Relaxed structures from a DFT study of the gas-phase reaction Ru(C2H5)Cp(CO) + C6H5OH → RuH(OC6H5)(C2H5)Cp(CO); second reactant: a molecular model of a phenolic hydroxyl, surface modeled: an oxidised carbon mask, or a resist

They can include metastable forms and fragments. Learned potentials proposed many of the starting structures.

A free molecule (14 C, 16 H, 2 O and 1 Ru atoms, singlet), relaxed in ωB97X-D3(BJ):
33
pbc="F F F"
Ru 1.27 -0.011 -0.141
C -0.264 -0.328 -1.62
H -1.106 0.314 -1.331
H -0.571 -1.361 -1.411
C 0.107 -0.125 -3.082
H 0.445 0.902 -3.294
H -0.77 -0.315 -3.725
H 0.903 -0.81 -3.416
C 2.261 -2.031 0.326
H 1.725 -2.806 0.873
C 2.997 -0.965 0.912
H 3.189 -0.832 1.975
C 3.442 -0.103 -0.148
H 4.062 0.785 -0.035
C 2.957 -0.642 -1.383
H 3.144 -0.238 -2.377
C 2.23 -1.841 -1.078
H 1.722 -2.482 -1.796
C 1.005 1.705 -0.768
O 0.897 2.767 -1.18
H 1.307 0.926 1.125
O -0.32 -0.656 0.95
C -1.399 0.012 1.345
C -1.536 1.413 1.327
H -0.715 2.036 0.973
C -2.712 2.022 1.777
H -2.786 3.114 1.751
C -3.779 1.265 2.254
H -4.696 1.748 2.602
C -3.652 -0.13 2.277
H -4.477 -0.747 2.647
C -2.491 -0.748 1.829
H -2.39 -1.837 1.842

The reactants' complex (14 C, 16 H, 2 O and 1 Ru atoms, singlet), relaxed in ωB97X-D3(BJ):
33
pbc="F F F"
Ru 1.675 -1.043 -0.369
C 0.911 -0.998 -2.313
H 0.731 -0.04 -2.816
H 0.081 -1.697 -2.471
C 2.268 -1.567 -2.483
H 2.317 -2.634 -2.738
H 2.959 -0.983 -3.107
H 2.954 -1.532 -1.447
C -0.025 -2.081 0.629
H -1.012 -2.153 0.175
C 1.048 -3.003 0.479
H 1.016 -3.936 -0.083
C 2.171 -2.508 1.235
H 3.138 -2.999 1.344
C 1.789 -1.282 1.832
H 2.411 -0.658 2.472
C 0.431 -0.995 1.436
H -0.163 -0.138 1.751
C 2.255 0.718 -0.475
O 2.6 1.818 -0.476
O -1.617 0.232 -0.916
H -0.646 0.135 -0.937
C -1.98 1.271 -0.111
C -3.333 1.38 0.233
H -4.035 0.637 -0.152
C -3.757 2.423 1.054
H -4.816 2.501 1.318
C -2.845 3.363 1.544
H -3.183 4.178 2.189
C -1.499 3.251 1.193
H -0.773 3.982 1.56
C -1.061 2.214 0.367
H -0.009 2.142 0.082
